Relaxed structures from a DFT study of an ordered monolayer of the thiol C6H6S (R-SH → RS* + H*, R = phenyl, H* on a surface anion) on bare monoclinic ZrO2(-111)

They can include metastable forms, forms that only their symmetry keeps from distorting, and reference structures, such as a clean host or a free molecule. Many lattices were held, and may come from another functional. Learned potentials proposed many of the starting structures, and made any amorphous part.

A slab (12 C, 12 H, 24 O, 2 S and 12 Zr atoms), relaxed in rev-vdW-DF2 with the first 12 atoms held:
62
Lattice="6.3199 3.705 0 -5.6504 3.705 0 0 0 36" pbc="T T F"
O -3.968 3.232 1
O 5.032 4.147 1.446
O -1.214 4.237 1.537
Zr -2.443 2.347 1.899
O 2.582 4.364 1.926
O 1.8 2.027 2.142
Zr 3.832 2.599 2.155
Zr 0.589 0.353 2.428
Zr 0.657 3.833 2.431
O 0.226 5.848 2.948
O -0.562 2.257 3.149
O -3.377 3.098 3.498
O 3.762 2.952 4.146
O 1.044 3.906 4.524
O 0.247 0.311 4.747
Zr -0.106 5.773 5.066
Zr -0.272 2.302 5.328
O -1.394 4.169 5.264
Zr -3.367 3.559 5.514
O -2.23 1.721 5.58
Zr 2.796 3.859 5.784
O 1.807 1.866 6.098
O 1.646 5.687 6.309
O 4.565 2.974 6.663
O -0.246 2.711 7.384
O -3.04 3.614 7.704
O 2.451 3.741 7.897
Zr 1.501 1.75 8.258
Zr 2.05 5.734 8.56
O 0.25 0.161 8.693
Zr 4.53 3.282 8.651
O 0.06 5.169 8.777
Zr -1.264 3.578 8.969
O -2.207 1.595 9.143
O -2.366 5.437 9.367
O 0.554 2.714 9.919
H 1.114 3.396 10.376
H 5.685 3.789 11.047
S 2.203 5.431 11.138
H 2.121 1.551 11.676
S -1.384 3.213 11.773
H -0.35 4.065 12.03
C -0.014 6.936 11.991
C 0.94 5.941 12.261
H 3.974 4.373 12.724
C -3.421 4.896 12.702
C 4.717 3.612 12.97
C -2.473 3.919 13.003
H 0.666 2.441 13.488
C 0.971 5.375 13.553
C 1.424 1.693 13.725
H 1.729 4.621 13.782
C 4.752 3.041 14.242
C -2.34 3.431 14.309
H -1.613 2.642 14.521
C 0.064 5.777 14.532
C 1.571 1.236 15.036
H 4.023 3.341 15
C -3.136 3.954 15.328
H 0.111 5.325 15.526
H 0.934 1.638 15.828
H -3.03 3.575 16.348

A slab (12 C, 12 H, 24 O, 2 S and 12 Zr atoms), relaxed in rev-vdW-DF2 with the first 12 atoms held:
62
Lattice="6.3199 3.705 0 -5.6504 3.705 0 0 0 36" pbc="T T F"
O -3.968 3.232 1
O 5.032 4.147 1.446
O -1.214 4.237 1.537
Zr -2.443 2.347 1.899
O 2.582 4.364 1.926
O 1.8 2.027 2.142
Zr 3.832 2.599 2.155
Zr 0.589 0.353 2.428
Zr 0.657 3.833 2.431
O 0.226 5.848 2.948
O -0.562 2.257 3.149
O -3.377 3.098 3.498
O 3.75 2.922 4.144
O 1.035 3.887 4.527
O 0.259 0.316 4.746
Zr -0.101 5.764 5.053
O -1.381 4.163 5.341
Zr -0.272 2.288 5.351
O -2.244 1.718 5.524
Zr -3.366 3.542 5.525
Zr 2.789 3.869 5.769
O 1.824 1.856 6.145
O 1.638 5.689 6.29
O 4.59 3.033 6.614
O -0.325 2.534 7.423
O -3.054 3.495 7.785
O 2.518 3.805 7.888
Zr 1.454 1.713 8.278
Zr 4.55 3.225 8.583
O 0.03 5.151 8.579
Zr 2.004 5.705 8.641
O -5.419 3.824 8.774
Zr -1.25 3.619 9.048
O -2.361 5.47 9.275
O -2.236 1.516 9.468
O 0.55 2.736 9.838
H -2.22 1.587 10.461
H 0.961 3.392 10.486
S 1.409 5.323 11.145
H 3.43 3.157 11.259
S -1.844 3.819 11.543
H 0.178 1.541 11.708
C 3.471 3.753 12.177
C 2.582 4.823 12.374
C 0.118 2.089 12.647
C -0.796 3.142 12.808
H -0.621 6.239 13.005
C 4.33 3.35 13.2
H -3.934 4.656 13.511
C 2.527 5.435 13.635
C 0.978 1.736 13.69
H 1.814 6.245 13.806
C -0.885 3.764 14.07
H -1.617 4.56 14.221
C 4.278 3.969 14.448
C 3.362 5.002 14.663
C 0.907 2.38 14.924
C -0.046 3.384 15.114
H 4.951 3.653 15.248
H 3.304 5.488 15.641
H 1.593 2.106 15.73
H -0.128 3.892 16.079

A slab (12 C, 12 H, 24 O, 2 S and 12 Zr atoms), relaxed in rev-vdW-DF2 with the first 12 atoms held:
62
Lattice="6.3199 3.705 0 -5.6504 3.705 0 0 0 36" pbc="T T F"
O -3.968 3.232 1
O 5.032 4.147 1.446
O -1.214 4.237 1.537
Zr -2.443 2.347 1.899
O 2.582 4.364 1.926
O 1.8 2.027 2.142
Zr 3.832 2.599 2.155
Zr 0.589 0.353 2.428
Zr 0.657 3.833 2.431
O 0.226 5.848 2.948
O -0.562 2.257 3.149
O -3.377 3.098 3.498
O 3.771 2.98 4.145
O 1.058 3.917 4.528
O 0.245 0.319 4.753
Zr -0.107 5.781 5.077
O -1.41 4.169 5.173
Zr -0.275 2.327 5.325
Zr -3.367 3.591 5.5
O -2.213 1.733 5.645
Zr 2.821 3.836 5.792
O 1.774 1.892 6.106
O 1.661 5.688 6.323
O 4.533 2.868 6.678
O -0.179 2.95 7.374
O -3.024 3.695 7.649
O 2.421 3.774 7.934
Zr 1.494 1.803 8.283
O 0.224 0.149 8.384
Zr 2.138 5.789 8.456
Zr 4.547 3.41 8.719
O -2.186 1.658 8.876
Zr -1.311 3.591 8.961
O -2.259 5.482 9.183
O 0.295 5.137 9.339
O 0.291 2.505 9.959
H 0.164 5.584 10.259
H 0.046 1.794 10.606
S -3.465 3.415 10.719
H 2.327 2.861 11.23
S 5.223 3.541 11.316
C 2.706 2.73 12.243
C -3.061 2.782 12.326
H -1.065 3.635 12.306
C 4.045 3.015 12.537
H 1.326 5.581 12.658
C -1.823 3.111 12.897
H 0.821 1.991 12.981
C 2.286 5.845 13.104
C 1.85 2.256 13.239
C 4.498 2.869 13.86
H -0.118 6.828 14.105
C -1.577 2.827 14.24
C 2.307 2.097 14.547
C 2.534 5.585 14.451
H -0.615 3.105 14.676
C 3.632 2.417 14.854
C -2.562 2.226 15.025
H 1.766 5.089 15.049
H 1.639 1.708 15.32
H -1.649 6.012 15.877
H -2.37 2.016 16.08

A slab (6 C, 6 H, 24 O, 1 S and 12 Zr atoms), relaxed in rev-vdW-DF2 with the first 12 atoms held:
49
Lattice="6.3199 3.705 0 -5.6504 3.705 0 0 0 36" pbc="T T F"
O -3.968 3.232 1
O 5.032 4.147 1.446
O -1.214 4.237 1.537
Zr -2.443 2.347 1.899
O 2.582 4.364 1.926
O 1.8 2.027 2.142
Zr 3.832 2.599 2.155
Zr 0.589 0.353 2.428
Zr 0.657 3.833 2.431
O 0.226 5.848 2.948
O -0.562 2.257 3.149
O -3.377 3.098 3.498
O 3.767 2.964 4.145
O 1.051 3.916 4.525
O 0.243 0.313 4.752
Zr -0.098 5.773 5.054
O -1.401 4.169 5.216
Zr -0.278 2.314 5.338
Zr -3.367 3.577 5.515
O -2.224 1.723 5.618
Zr 2.792 3.857 5.785
O 1.785 1.878 6.105
O 1.651 5.697 6.326
O 4.547 2.913 6.653
O -0.221 2.83 7.385
O -3.013 3.66 7.68
O 2.444 3.748 7.895
Zr 1.504 1.792 8.285
Zr 2.084 5.755 8.539
O 0.259 0.168 8.571
Zr 4.571 3.28 8.616
O -2.165 1.55 9.034
Zr -1.297 3.592 8.984
O 0.145 5.187 8.985
O -2.336 5.482 9.363
O 0.388 2.638 9.951
H 0.251 2.014 10.694
S -3.282 2.849 10.919
H 0.227 6.593 11.544
C -4.256 3.99 11.853
C 0.011 0.066 12.01
H -2.599 5.28 12.361
C 1.981 1.393 12.487
C -0.765 0.944 12.771
H 4.48 4.482 12.864
C 1.201 2.266 13.249
C -0.172 2.049 13.39
H 1.669 3.132 13.723
H -0.784 2.742 13.972
